Relaxed point defects in CaZnSi3O8 (P-1)

Each is one defect in a periodic cell, named by the atoms that it adds and removes. Nearby atoms may have rearranged, and its site needn't be the most stable one. Unless it was free, the lattice is the bulk crystal's, which may come from another functional.

One interstitial H atom (Ca12HO96Si36Zn12, charge +1), loosely relaxed in r2SCAN:
157
Lattice="10.7997 7.2896 0.0122 10.8407 -7.2682 0.0217 2.7165 6.2948 -12.8605" pbc="T T T"
Ca 15.66 0.951 -12.783
O 8.152 6.886 -12.768
O 15.404 6.907 -12.735
O 22.634 6.906 -12.67
Ca 11.888 8.115 -12.581
Ca 19.041 8.105 -12.608
O 9.815 8.639 -11.621
O 17.03 8.699 -11.607
O 13.438 4.356 -11.522
O 20.732 4.502 -11.472
O 13.722 1.017 -11.357
O 8.701 2.817 -11.407
O 15.856 2.913 -11.422
O 6.298 4.591 -11.372
Si 4.829 5.182 -11.438
Si 12.079 5.203 -11.418
Si 19.311 5.225 -11.415
Si 8.468 7.814 -11.446
Si 15.701 7.84 -11.411
O 12.207 10.165 -11.397
Si 12.186 0.473 -11.335
O 17.984 1.503 -11.279
O 11.107 1.67 -11.212
O 14.39 8.791 -11.241
O 14.473 11.459 -10.974
O 18.151 4.187 -10.943
O 10.837 4.293 -10.899
H 14.623 -0.04 -10.808
Si 10.135 2.866 -10.657
Si 17.291 2.861 -10.677
Si 13.636 10.111 -10.666
O 4.607 6.604 -10.564
O 12.124 6.603 -10.626
O 19.251 6.627 -10.623
Zn 14.087 2.85 -10.489
Zn 6.884 2.884 -10.514
Zn 10.394 10.156 -10.517
O 8.532 6.757 -10.23
O 15.802 6.765 -10.212
O 12.102 -0.607 -10.148
O 9.946 2.672 -9.067
O 17.13 2.698 -9.079
O 13.509 9.99 -9.065
Zn 11.666 6.565 -8.769
O 6.489 2.827 -8.656
Zn 18.869 6.582 -8.749
O 13.664 2.835 -8.637
O 20.856 2.845 -8.63
Si 8.408 6.605 -8.625
Si 15.625 6.601 -8.611
Si 12.014 -0.703 -8.534
Zn 15.316 -0.741 -8.546
O 14.786 5.249 -8.367
O 7.527 5.288 -8.357
O 11.202 -2.046 -8.233
O 11.303 0.651 -7.98
O 7.679 7.947 -8.042
O 14.862 7.925 -8.043
O 9.843 6.537 -7.901
O 17.055 6.562 -7.87
Si 13.575 8.909 -7.863
O 13.467 -0.725 -7.836
Si 10.006 1.632 -7.834
Si 17.235 1.664 -7.843
Si 6.426 4.214 -7.848
Si 13.621 4.243 -7.849
Si 20.802 4.23 -7.814
O 4.973 4.885 -7.768
O 12.201 4.97 -7.782
O 19.391 4.973 -7.78
O 8.658 0.806 -7.661
O 12.216 8.1 -7.681
O 15.877 0.848 -7.643
Ca 6.61 1.325 -6.703
Ca 13.801 1.359 -6.665
Ca 10.161 8.597 -6.704
O 3.095 2.546 -6.557
O 10.315 2.575 -6.523
O 17.544 2.593 -6.527
O 6.863 3.736 -6.317
O 21.183 3.721 -6.271
O 14.027 3.756 -6.303
Ca 14.129 -2.335 -6.106
Ca 10.567 4.985 -6.119
Ca 17.769 4.992 -6.116
O 8.51 5.492 -5.158
O 15.702 5.497 -5.183
O 12.087 -1.828 -5.135
O 4.939 1.322 -5.086
O 12.148 1.334 -5.055
Si 10.718 -2.629 -4.978
O 7.29 -0.231 -4.962
O 19.34 1.328 -5.043
Si 3.526 2.057 -5.024
Si 10.733 2.074 -4.984
Si 17.931 2.077 -4.981
Si 7.151 4.679 -4.999
Si 14.34 4.698 -4.991
O 14.49 -0.267 -4.947
O 10.871 7.056 -4.93
O 9.447 -1.624 -4.811
O 16.7 -1.602 -4.841
O 13.053 5.691 -4.83
O 9.569 1.058 -4.491
O 16.74 1.077 -4.513
O 13.149 8.364 -4.487
O 3.51 3.475 -4.256
Si 8.722 -0.281 -4.228
Si 15.938 -0.29 -4.239
O 10.713 3.472 -4.185
O 17.9 3.469 -4.172
Si 12.317 7.016 -4.227
Zn 5.475 -0.275 -4.106
Zn 12.665 -0.275 -4.082
Zn 9.051 7.022 -4.059
O 10.772 -3.71 -3.776
O 7.2 3.618 -3.785
O 14.392 3.659 -3.757
O 15.827 -0.453 -2.633
O 8.577 -0.433 -2.627
O 12.211 6.865 -2.616
Zn 13.979 -3.766 -2.388
Zn 17.54 3.445 -2.304
Zn 10.335 3.453 -2.319
Si 10.685 -3.809 -2.174
O 5.116 -0.332 -2.234
O 12.302 -0.275 -2.21
O 19.527 -0.258 -2.161
Si 7.085 3.445 -2.187
Si 14.273 3.486 -2.16
O 6.324 2.053 -1.921
O 13.434 2.142 -1.894
O 9.901 -5.158 -1.795
O 9.951 -2.475 -1.596
O 6.293 4.739 -1.582
O 12.15 -3.826 -1.487
Si 5.11 1.082 -1.472
O 3.716 1.869 -1.483
O 8.521 3.441 -1.46
O 13.555 4.817 -1.524
Si 8.654 -1.498 -1.42
Si 15.872 -1.51 -1.414
Si 12.267 1.123 -1.412
O 15.715 3.427 -1.444
Si 12.256 5.799 -1.411
Si 19.497 1.129 -1.346
O 10.851 1.853 -1.33
O 18.088 1.875 -1.271
O 7.302 -2.316 -1.225
O 14.494 -2.293 -1.231
O 10.902 4.991 -1.224
Ca 5.256 -1.814 -0.264
Ca 12.428 -1.762 -0.281
Ca 8.821 5.467 -0.271
O 8.974 -0.575 -0.097
O 16.187 -0.577 -0.098
O 1.769 -0.538 -0.091

One interstitial H atom (Ca12HO96Si36Zn12, atomic moments summing to 0.6 μB), relaxed in r2SCAN:
157
Lattice="10.7997 7.2896 0.0122 10.8407 -7.2682 0.0217 2.7165 6.2948 -12.8605" pbc="T T T"
O 8.146 6.864 -12.76
O 15.387 6.9 -12.732
O 22.589 6.895 -12.713
Ca 11.912 8.118 -12.562
Ca 15.528 0.842 -12.55
Ca 19.121 8.139 -12.55
O 9.831 8.608 -11.67
O 13.458 1.36 -11.6
O 17.053 8.646 -11.598
O 6.269 4.467 -11.501
O 13.506 4.492 -11.49
O 20.69 4.481 -11.483
Si 8.464 7.814 -11.457
Si 12.105 0.544 -11.411
O 8.642 2.917 -11.39
O 15.833 2.9 -11.383
Si 4.854 5.204 -11.428
Si 12.086 5.218 -11.414
Si 19.277 5.227 -11.424
Si 15.695 7.836 -11.415
O 12.202 10.175 -11.366
O 18 1.529 -11.306
O 14.4 8.817 -11.26
O 10.809 1.524 -11.243
O 18.066 4.238 -10.976
O 10.927 4.197 -10.913
O 14.475 11.489 -10.926
Si 10.075 2.86 -10.656
Si 17.282 2.862 -10.677
Si 13.648 10.137 -10.653
O 4.827 6.603 -10.63
O 12.048 6.615 -10.615
O 19.254 6.615 -10.611
Zn 6.824 2.879 -10.519
Zn 14.031 2.886 -10.509
Zn 10.345 10.13 -10.536
O 12.182 -0.513 -10.193
O 8.541 6.782 -10.218
O 15.765 6.777 -10.198
H 19.523 2.668 -9.709
O 9.919 2.701 -9.056
O 17.147 2.703 -9.072
O 13.538 9.966 -9.052
Zn 15.307 -0.69 -8.739
O 6.452 2.849 -8.651
Zn 11.675 6.577 -8.747
Zn 18.901 6.553 -8.738
Si 12.059 -0.649 -8.59
O 21.068 2.841 -8.565
O 13.657 2.854 -8.641
Si 8.414 6.613 -8.615
Si 15.637 6.604 -8.598
O 11.232 -1.991 -8.292
O 7.581 5.264 -8.349
O 14.777 5.273 -8.338
O 11.31 0.678 -8.009
O 7.671 7.94 -8.024
O 14.925 7.945 -7.992
O 13.495 -0.697 -7.866
Si 6.416 4.247 -7.852
O 17.079 6.533 -7.879
O 9.852 6.569 -7.889
Si 10.002 1.638 -7.843
Si 17.222 1.655 -7.843
Si 13.618 4.25 -7.842
Si 20.897 4.256 -7.797
O 19.447 4.928 -7.789
O 4.998 4.979 -7.776
O 12.196 4.973 -7.765
Si 13.617 8.911 -7.834
O 8.659 0.8 -7.665
O 15.868 0.842 -7.655
O 12.279 8.072 -7.637
Ca 6.586 1.33 -6.723
Ca 13.816 1.355 -6.693
Ca 10.231 8.608 -6.67
O 3.113 2.567 -6.533
O 10.303 2.571 -6.522
O 17.544 2.587 -6.525
O 6.831 3.741 -6.316
O 14.042 3.751 -6.305
O 21.269 3.762 -6.253
Ca 14.18 -2.294 -6.118
Ca 10.543 4.974 -6.133
Ca 17.791 4.982 -6.12
O 8.492 5.484 -5.167
O 15.724 5.484 -5.172
O 12.131 -1.78 -5.14
O 4.94 1.332 -5.072
O 12.152 1.344 -5.064
O 19.376 1.344 -5.056
Si 10.775 -2.59 -4.951
O 7.3 -0.238 -4.962
O 14.512 -0.225 -4.956
Si 3.524 2.067 -4.993
Si 10.734 2.075 -4.986
Si 17.959 2.08 -4.987
Si 7.135 4.669 -4.993
Si 14.361 4.681 -4.986
O 10.885 7.031 -4.951
O 9.479 -1.608 -4.811
O 16.687 -1.611 -4.814
O 13.079 5.674 -4.82
O 9.571 1.063 -4.478
O 16.791 1.065 -4.497
O 13.151 8.346 -4.487
Si 8.73 -0.281 -4.221
Si 15.95 -0.277 -4.23
O 3.487 3.464 -4.194
O 10.701 3.474 -4.188
O 17.924 3.473 -4.18
Si 12.324 6.992 -4.226
Zn 5.48 -0.269 -4.1
Zn 12.703 -0.242 -4.07
Zn 9.06 7.015 -4.084
O 7.195 3.605 -3.781
O 14.418 3.62 -3.771
O 10.832 -3.656 -3.743
O 8.577 -0.445 -2.623
O 15.8 -0.435 -2.631
O 12.17 6.827 -2.628
Zn 13.927 -3.843 -2.307
Zn 10.298 3.425 -2.324
Zn 17.521 3.438 -2.315
O 5.071 -0.313 -2.241
O 12.298 -0.301 -2.209
O 19.509 -0.289 -2.198
Si 7.044 3.445 -2.18
Si 14.263 3.455 -2.172
Si 10.678 -3.821 -2.144
O 9.852 -5.177 -1.89
O 6.194 2.106 -1.92
O 13.425 2.109 -1.915
O 9.917 -2.501 -1.564
O 6.311 4.783 -1.596
O 13.516 4.779 -1.576
O 8.481 3.395 -1.453
O 12.115 -3.858 -1.42
Si 8.633 -1.509 -1.409
Si 15.864 -1.496 -1.417
Si 5.028 1.082 -1.439
Si 12.258 1.097 -1.413
Si 19.473 1.105 -1.394
O 3.608 1.811 -1.369
O 15.7 3.406 -1.444
Si 12.225 5.765 -1.414
O 10.841 1.829 -1.344
O 18.06 1.846 -1.327
O 7.271 -2.316 -1.238
O 14.508 -2.309 -1.232
O 10.866 4.954 -1.236
Ca 5.207 -1.819 -0.287
Ca 8.806 5.461 -0.273
Ca 12.461 -1.799 -0.25
O 1.731 -0.591 -0.108
O 8.944 -0.578 -0.089
O 16.179 -0.553 -0.105

One interstitial H atom (Ca32HO256Si96Zn32, charge -1), relaxed in r2SCAN:
417
Lattice="-13.5572 0.9734 12.8388 -0.9108 13.5701 -12.8709 -15.2967 -1.0019 -12.8841" pbc="T T T"
O -16.194 8.961 -21.961
Zn -14.46 12.842 -21.632
Si -17.715 12.861 -21.509
O -18.557 11.515 -21.25
O -16.287 12.812 -20.768
Si -16.118 7.905 -20.744
O -13.937 11.223 -20.663
O -15.807 8.836 -19.425
O -19.311 10.003 -19.217
O -12.093 10.01 -19.204
Ca -15.579 11.243 -19.025
O -17.643 11.744 -18.068
O -10.434 11.757 -18.058
O -13.977 7.599 -17.962
Si -15.392 8.336 -17.886
Si -18.999 10.931 -17.894
Si -11.79 10.942 -17.884
O -20.286 11.918 -17.73
O -13.077 11.93 -17.715
O -16.56 7.324 -17.39
Si -17.396 5.978 -17.117
O -15.428 9.731 -17.082
Zn -13.439 6.003 -16.968
O -18.933 9.863 -16.684
O -11.726 9.878 -16.671
O -21.192 13.083 -15.551
O -17.548 5.831 -15.516
O -13.962 13.107 -15.527
O -6.75 13.113 -15.517
Zn -23.034 9.678 -15.233
Zn -15.815 9.68 -15.214
Zn -8.606 9.713 -15.222
O -24.665 13.191 -15.202
O -13.804 5.956 -15.104
Si -19.077 9.712 -15.082
Si -11.869 9.724 -15.069
O -17.474 13.241 -15.118
O -10.257 13.26 -15.113
Si -15.413 2.461 -15.038
O -19.917 8.368 -14.816
O -12.705 8.381 -14.797
O -16.207 3.766 -14.485
O -19.825 11.042 -14.502
O -12.613 11.054 -14.482
O -5.398 11.058 -14.473
O -17.642 9.667 -14.351
O -13.984 2.438 -14.304
Si -17.472 4.762 -14.305
Si -13.864 7.346 -14.307
Si -21.082 7.352 -14.322
O -10.427 9.692 -14.35
Si -21.116 12.028 -14.332
Si -13.9 12.041 -14.318
Si -6.682 12.05 -14.305
O -22.5 8.084 -14.245
O -15.282 8.083 -14.235
O -8.061 8.127 -14.234
O -18.839 3.959 -14.128
O -22.465 11.203 -14.145
O -15.255 11.224 -14.138
O -8.041 11.24 -14.125
Ca -24.544 11.701 -13.216
Ca -17.316 11.737 -13.182
Ca -10.103 11.754 -13.174
O -9.934 5.775 -13.068
Ca -13.48 4.444 -12.987
O -17.146 5.683 -12.983
O -27.998 12.95 -13.017
O -20.802 12.961 -13.017
O -13.594 12.975 -12.998
O -6.368 12.98 -12.985
O -20.664 6.857 -12.784
O -13.447 6.871 -12.764
Ca -24.164 8.075 -12.617
Ca -16.928 8.081 -12.589
Ca -9.723 8.131 -12.604
Ca -13.19 0.852 -12.517
O -15.326 1.324 -11.61
O -18.995 8.601 -11.641
O -11.793 8.633 -11.644
O -4.589 8.617 -11.626
O -26.186 11.693 -11.565
O -18.976 11.728 -11.552
O -15.297 4.439 -11.508
Si -16.709 5.174 -11.45
Si -9.66 5.253 -11.499
Si -20.352 7.788 -11.465
Si -13.144 7.814 -11.455
O -23.829 10.133 -11.451
O -4.537 11.745 -11.525
O -11.759 11.751 -11.534
Si -27.599 12.437 -11.482
Si -20.392 12.466 -11.478
Si -13.177 12.483 -11.459
Si -16.686 0.526 -11.444
O -12.888 2.85 -11.377
O -20.178 2.876 -11.422
Si -5.944 7.802 -11.439
O -16.616 10.166 -11.42
O -9.396 10.189 -11.418
Si -5.951 12.483 -11.447
O -17.986 1.506 -11.279
O -21.64 8.774 -11.302
O -14.435 8.8 -11.298
O -7.225 8.799 -11.268
O -10.993 4.39 -11.157
O -17.897 4.179 -10.958
O -28.77 11.418 -11.005
O -21.558 11.448 -10.988
O -14.343 11.471 -10.957
O -7.116 11.472 -10.945
Si -18.734 2.834 -10.698
Si -11.335 2.82 -10.663
O -24.004 6.578 -10.667
O -16.758 6.578 -10.653
O -9.622 6.647 -10.68
Si -22.392 10.102 -10.723
Si -15.177 10.122 -10.696
Si -7.964 10.131 -10.683
O -13.171 -0.735 -10.619
Zn -25.645 10.114 -10.573
Zn -18.439 10.142 -10.559
Zn -11.218 10.151 -10.558
Zn -14.644 2.841 -10.522
Zn -4.014 10.146 -10.54
O -20.286 6.722 -10.255
O -16.651 -0.551 -10.236
H -9.828 2.731 -10.157
O -5.871 6.746 -10.22
O -13.09 6.764 -10.233
O -18.896 2.677 -9.097
O -11.857 2.66 -9.089
O -22.536 9.948 -9.122
O -15.309 9.954 -9.095
O -8.117 9.972 -9.082
Zn -24.393 6.549 -8.801
Zn -17.172 6.545 -8.795
Zn -9.953 6.53 -8.805
Zn -20.815 13.833 -8.808
Zn -13.603 13.833 -8.795
Zn -6.377 13.841 -8.784
O -22.408 2.812 -8.705
O -15.193 2.817 -8.68
Si -20.432 6.567 -8.654
O -26.025 10.085 -8.705
O -18.823 10.1 -8.692
O -11.611 10.099 -8.694
O -4.392 10.106 -8.672
Si -24.09 13.863 -8.695
O -7.821 2.808 -8.605
Si -13.22 6.575 -8.637
Si -5.998 6.601 -8.616
Si -16.857 13.858 -8.647
Si -9.64 13.854 -8.643
O -21.273 5.223 -8.393
O -14.07 5.241 -8.368
O -24.915 12.512 -8.394
O -17.697 12.514 -8.381
O -10.478 12.507 -8.379
O -6.827 5.267 -8.312
O -10.36 0.65 -8.076
O -28.389 7.89 -8.079
O -21.178 7.898 -8.073
O -17.552 0.618 -8.049
O -13.95 7.909 -8.032
O -6.738 7.938 -8.04
O -22.645 13.817 -7.973
Si -18.833 1.611 -7.887
Si -11.662 1.624 -7.885
Si -22.441 4.208 -7.902
Si -15.229 4.212 -7.885
Si -7.969 4.213 -7.852
O -26.21 6.517 -7.941
O -18.997 6.525 -7.925
O -11.776 6.516 -7.921
O -4.56 6.559 -7.892
Si -22.462 8.891 -7.907
Si -15.244 8.891 -7.88
Si -8.043 8.9 -7.875
Si -26.069 11.483 -7.904
Si -18.863 11.497 -7.889
Si -11.649 11.493 -7.891
Si -4.426 11.504 -7.873
O -15.417 13.801 -7.926
O -8.201 13.812 -7.92
O -23.857 4.943 -7.829
O -9.405 4.925 -7.831
O -16.645 4.951 -7.804
O -20.28 12.228 -7.821
O -13.062 12.233 -7.817
O -5.842 12.24 -7.803
O -20.193 0.799 -7.714
O -23.818 8.078 -7.718
O -16.601 8.078 -7.706
O -9.389 8.067 -7.704
O -2.175 8.089 -7.675
O -12.98 0.758 -7.621
Ca -22.251 1.308 -6.765
Ca -25.886 8.581 -6.764
Ca -18.663 8.587 -6.752
Ca -11.458 8.581 -6.752
Ca -15.046 1.313 -6.738
Ca -7.819 1.324 -6.736
Ca -4.233 8.604 -6.717
O -18.525 2.538 -6.563
O -11.318 2.55 -6.559
O -22.134 9.83 -6.597
O -14.942 9.825 -6.559
O -7.741 9.829 -6.551
O -22.021 3.706 -6.367
O -18.444 10.996 -6.351
O -11.244 10.985 -6.353
O -14.816 3.719 -6.34
O -7.602 3.737 -6.293
Ca -25.517 4.935 -6.188
Ca -18.294 4.943 -6.169
Ca -11.074 4.941 -6.183
Ca -21.947 12.235 -6.203
Ca -14.712 12.228 -6.169
Ca -7.498 12.227 -6.173
Ca -3.874 4.963 -6.141
O -27.57 5.457 -5.233
O -20.356 5.453 -5.22
O -13.138 5.454 -5.205
O -5.924 5.477 -5.176
O -16.77 12.734 -5.205
O -9.564 12.723 -5.24
O -23.915 1.297 -5.144
O -16.702 1.304 -5.094
O -9.485 1.313 -5.096
Si -25.33 2.035 -5.051
O -20.318 8.584 -5.117
O -13.111 8.586 -5.099
O -5.902 8.597 -5.089
Si -21.731 9.327 -5.057
O -21.552 -0.279 -5.024
O -14.347 -0.265 -4.975
O -7.131 -0.264 -4.974
Si -18.116 2.041 -5.022
Si -10.901 2.05 -5.027
Si -3.689 2.06 -4.999
Si -21.713 4.638 -5.047
Si -14.5 4.648 -5.024
Si -7.282 4.668 -4.987
O -25.186 7.005 -5.039
O -17.968 7.011 -5.001
O -10.756 7.013 -4.989
O -3.534 7.027 -4.967
Si -14.525 9.324 -5.021
Si -7.318 9.333 -5.014
Si -18.129 11.922 -5.029
Si -10.922 11.918 -5.037
O -22.999 5.632 -4.91
O -15.783 5.641 -4.853
O -19.412 12.912 -4.86
O -12.203 12.912 -4.865
O -1.355 5.649 -4.814
O -8.57 5.655 -4.825
O -22.91 8.314 -4.597
O -19.285 1.023 -4.535
O -12.065 1.037 -4.517
O -4.856 1.044 -4.508
O -15.694 8.312 -4.525
O -8.487 8.326 -4.511
Si -20.124 -0.323 -4.278
Si -12.906 -0.307 -4.259
O -25.362 3.43 -4.253
Si -23.741 6.965 -4.329
Si -16.535 6.966 -4.267
O -21.773 10.72 -4.25
Zn -23.379 -0.309 -4.183
Si -5.694 -0.302 -4.248
O -18.153 3.435 -4.219
O -10.93 3.444 -4.217
O -3.725 3.454 -4.195
Si -9.325 6.979 -4.25
O -14.558 10.719 -4.218
O -7.346 10.73 -4.214
Zn -16.162 -0.293 -4.111
Zn -8.953 -0.279 -4.107
Zn -19.789 6.981 -4.127
Zn -12.576 6.986 -4.12
Zn -5.35 7.005 -4.1
O -21.655 3.575 -3.835
O -14.443 3.586 -3.808
O -7.212 3.604 -3.774
O -18.062 10.857 -3.816
O -10.853 10.857 -3.822
O -23.866 6.819 -2.733
O -16.696 6.806 -2.668
O -13.089 14.078 -2.675
O -9.48 6.82 -2.649
Zn -25.751 3.386 -2.376
Zn -18.559 3.396 -2.351
Zn -11.336 3.406 -2.356
Zn -14.948 10.682 -2.35
Zn -4.098 3.423 -2.324
O -20.185 6.95 -2.264
O -12.978 6.945 -2.254
O -16.569 14.244 -2.252
Si -21.805 3.41 -2.232
Si -14.601 3.428 -2.208
Si -7.366 3.44 -2.178
O -5.752 6.958 -2.237
Si -18.206 10.701 -2.214
Si -11.002 10.697 -2.222
O -22.663 2.073 -1.986
O -11.847 9.356 -1.954
O -15.435 2.08 -1.943
O -8.21 2.097 -1.922
O -0.957 2.109 -1.907
O -19.034 9.351 -1.942
O -22.5 4.773 -1.654
O -15.356 4.751 -1.623
O -8.121 4.767 -1.598
O -11.734 12.03 -1.63
Si -23.815 1.017 -1.528
O -25.24 1.732 -1.487
O -20.373 3.351 -1.499
O -13.162 3.387 -1.482
O -5.929 3.394 -1.451
Si -16.646 5.74 -1.454
Si -23.789 5.766 -1.514
Si -20.214 8.341 -1.459
Si -13.01 8.34 -1.453
O -9.564 10.638 -1.496
O -16.77 10.667 -1.485
Si -13.017 13.028 -1.452
Si -16.607 1.069 -1.446
Si -9.381 1.084 -1.437
Si -2.125 1.099 -1.416
O -18.023 1.799 -1.372
O -10.798 1.819 -1.356
Si -9.412 5.752 -1.44
O -14.425 9.077 -1.372
O -3.548 1.829 -1.346
O -25.127 4.927 -1.348
O -18.008 4.938 -1.271
O -10.769 4.938 -1.262
O -14.373 12.21 -1.269
Ca -20.099 5.406 -0.263
Ca -12.838 5.441 -0.302
Ca -5.588 5.457 -0.285
Ca -16.423 12.736 -0.311
O -16.33 6.671 -0.135
O -9.098 6.682 -0.12
O -23.406 0.472 -0.003
O -16.192 0.576 0.094
O -8.963 0.582 0.1
O -1.718 0.594 0.12
O -19.82 7.84 0.085
O -12.592 7.84 0.085
Ca -19.704 1.818 0.285
Ca -12.478 1.812 0.267
Ca -5.208 1.818 0.287
Ca -16.089 9.07 0.26
O -21.809 2.249 1.121
O -14.54 2.329 1.23
O -7.286 2.321 1.238
O -10.927 9.583 1.228
Si -23.172 1.436 1.315
O -21.822 5.438 1.317
O -14.514 5.429 1.329
O -7.261 5.448 1.339
Si -15.903 1.52 1.411
Si -8.646 1.513 1.418
O -24.546 2.321 1.361
O -12.129 3.869 1.446
Si -15.935 6.16 1.405
Si -8.677 6.183 1.417
Si -12.283 8.768 1.408
O -15.751 11.129 1.434
O -19.422 3.855 1.454
O -17.199 2.495 1.57
O -9.934 2.501 1.584
O -13.575 9.748 1.578
O -17.116 5.159 1.886
O -9.849 5.172 1.905
O -19.515 0.287 2.2
O -12.303 0.312 2.209
O -5.072 0.31 2.224
Si -17.98 3.818 2.155
Si -10.688 3.826 2.168
O -15.951 7.56 2.204
Si -14.314 11.084 2.159
Zn -21.543 3.784 2.313
Zn -13.961 3.849 2.322
Zn -6.706 3.854 2.319
O -23.067 0.415 2.569
O -8.581 0.444 2.627
O -15.819 0.454 2.623
O -12.215 7.702 2.619
O -18.05 3.651 3.764
O -10.833 3.667 3.768
Zn -16.306 7.536 4.073
O -14.322 3.809 4.194
Si -12.353 7.558 4.223
O -13.188 6.214 4.499
O -16.669 1.622 4.821
O -9.478 1.613 4.808
Si -17.971 2.598 4.981
Si -10.764 2.602 4.979
Si -14.356 5.203 4.999
O -15.77 5.943 5.068
O -19.301 1.749 5.186
O -12.12 1.789 5.162
Ca -14.18 2.297 6.127
O -17.658 3.534 6.301
O -10.453 3.536 6.294
O -13.944 4.703 6.538
O -15.831 2.294 7.767
O -13.472 0.718 7.872
Si -13.622 5.635 7.858
O -11.196 2.015 8.321
Si -12.033 0.673 8.598
Zn -15.288 0.698 8.75
O -13.53 4.584 9.076

One interstitial Al atom (AlCa12O96Si36Zn12, charge +3), loosely relaxed in r2SCAN:
157
Lattice="10.7997 7.2896 0.0122 10.8407 -7.2682 0.0217 2.7165 6.2948 -12.8605" pbc="T T T"
O 8.125 6.938 -12.714
O 15.38 6.928 -12.73
O 22.896 7.018 -12.697
Ca 19.077 8.161 -12.629
Ca 12.028 8.197 -12.543
O 13.466 4.518 -11.692
O 9.96 8.584 -11.597
O 17.061 8.673 -11.604
O 6.357 4.49 -11.476
O 20.639 4.458 -11.468
Si 12.053 5.299 -11.487
O 8.754 2.842 -11.42
Si 4.928 5.162 -11.446
Si 19.28 5.292 -11.421
Si 8.575 7.83 -11.411
Si 15.696 7.873 -11.417
Si 12.27 0.54 -11.3
O 14.414 8.883 -11.271
O 12.264 10.301 -11.349
O 13.776 1.218 -11.175
O 11.165 1.698 -11.239
O 18.22 1.645 -11.131
O 17.973 4.368 -11.022
O 15.893 2.619 -10.927
O 10.93 4.291 -10.899
O 14.576 11.537 -10.769
Si 10.179 2.881 -10.671
O 4.868 6.596 -10.618
O 12.141 6.644 -10.625
O 19.296 6.679 -10.615
Si 13.687 10.186 -10.604
Zn 6.933 2.851 -10.508
Si 17.473 2.938 -10.534
Zn 10.437 10.155 -10.512
Zn 13.866 3.254 -10.429
Al 15.341 1.031 -10.339
O 12.171 -0.578 -10.164
O 8.573 6.753 -10.207
O 15.727 6.807 -10.205
O 10.004 2.651 -9.091
O 13.544 9.987 -9.011
O 17.551 2.885 -8.915
Zn 11.639 6.616 -8.775
Zn 15.211 -1.078 -8.688
O 6.485 2.775 -8.654
Zn 18.88 6.596 -8.744
Si 12.023 -0.722 -8.554
O 15.775 0.986 -8.58
O 20.833 2.831 -8.637
O 13.581 2.899 -8.623
Si 8.407 6.545 -8.616
Si 15.61 6.616 -8.605
O 7.659 5.139 -8.387
O 14.756 5.257 -8.375
O 11.181 -2.049 -8.324
O 11.354 0.641 -7.961
Si 17.197 1.623 -7.975
O 7.466 7.74 -8.013
O 14.887 7.93 -7.965
O 13.495 -0.764 -7.867
O 17.053 6.531 -7.9
O 9.825 6.611 -7.866
Si 10.035 1.628 -7.846
Si 6.516 4.142 -7.82
Si 20.793 4.231 -7.846
Si 13.57 4.307 -7.797
O 19.386 4.977 -7.774
Si 13.595 8.91 -7.806
O 8.685 0.812 -7.66
O 5.09 4.877 -7.654
O 12.165 5.045 -7.737
O 12.238 8.098 -7.655
Ca 6.583 1.274 -6.688
Ca 13.645 1.365 -6.677
Ca 10.242 8.64 -6.669
O 10.368 2.598 -6.564
O 17.085 2.257 -6.488
O 3.067 2.532 -6.475
O 6.928 3.672 -6.287
O 13.982 3.764 -6.288
O 21.224 3.766 -6.309
Ca 17.704 4.959 -6.155
Ca 10.476 5.005 -6.125
Ca 14.202 -2.371 -6.012
O 12.133 -1.792 -5.172
O 19.289 1.335 -5.192
O 15.678 5.497 -5.17
O 8.435 5.521 -5.118
Si 10.74 -2.558 -5.038
O 7.25 -0.283 -4.992
O 14.532 -0.188 -5.033
O 4.914 1.298 -5.036
O 12.104 1.336 -5.023
Si 17.833 1.969 -5.007
Si 10.697 2.103 -5.008
Si 7.123 4.632 -4.962
Si 14.338 4.672 -4.958
O 9.488 -1.544 -4.856
Si 3.507 2.035 -4.944
O 10.86 7.046 -4.893
O 5.773 5.557 -4.823
O 13.054 5.65 -4.703
O 9.48 1.13 -4.572
O 13.126 8.347 -4.363
Si 8.695 -0.241 -4.285
O 16.863 0.919 -4.252
O 17.825 3.408 -4.282
Si 15.906 -0.363 -4.196
O 3.499 3.448 -4.162
O 10.667 3.503 -4.216
Si 12.295 6.981 -4.179
Zn 5.465 -0.292 -4.058
Zn 12.694 -0.26 -4.085
Zn 8.991 7.077 -4.094
O 10.733 -3.636 -3.832
O 7.203 3.57 -3.752
O 14.448 3.561 -3.796
O 8.555 -0.339 -2.678
O 15.591 -0.585 -2.632
O 12.134 6.839 -2.535
Zn 10.226 3.378 -2.378
Zn 17.55 3.468 -2.383
Zn 14.075 -3.769 -2.274
Si 10.68 -3.641 -2.239
O 5.07 -0.288 -2.187
O 12.353 -0.321 -2.206
O 19.618 -0.16 -2.161
Si 14.311 3.406 -2.201
Si 7.037 3.451 -2.154
O 13.521 2.042 -1.917
O 6.063 2.214 -1.862
O 10.057 -5.097 -1.818
O 12.151 -3.665 -1.57
O 9.899 -2.378 -1.634
O 13.494 4.702 -1.625
O 6.405 4.862 -1.598
Si 8.599 -1.4 -1.474
O 15.746 3.43 -1.473
Si 15.895 -1.519 -1.36
Si 4.979 1.108 -1.392
Si 12.299 1.099 -1.433
O 3.51 1.768 -1.387
O 10.886 1.832 -1.405
O 8.468 3.351 -1.422
Si 12.196 5.625 -1.42
O 7.273 -2.262 -1.329
Si 19.601 1.22 -1.345
O 10.81 4.893 -1.254
O 18.219 1.994 -1.238
Ca 12.211 -5.885 -0.977
O 14.617 -2.414 -1.021
Ca 5.295 -1.796 -0.282
Ca 12.536 -1.717 -0.33
Ca 8.742 5.463 -0.305
O 1.71 -0.719 -0.099
O 8.872 -0.486 -0.131
O 16.229 -0.497 -0.12
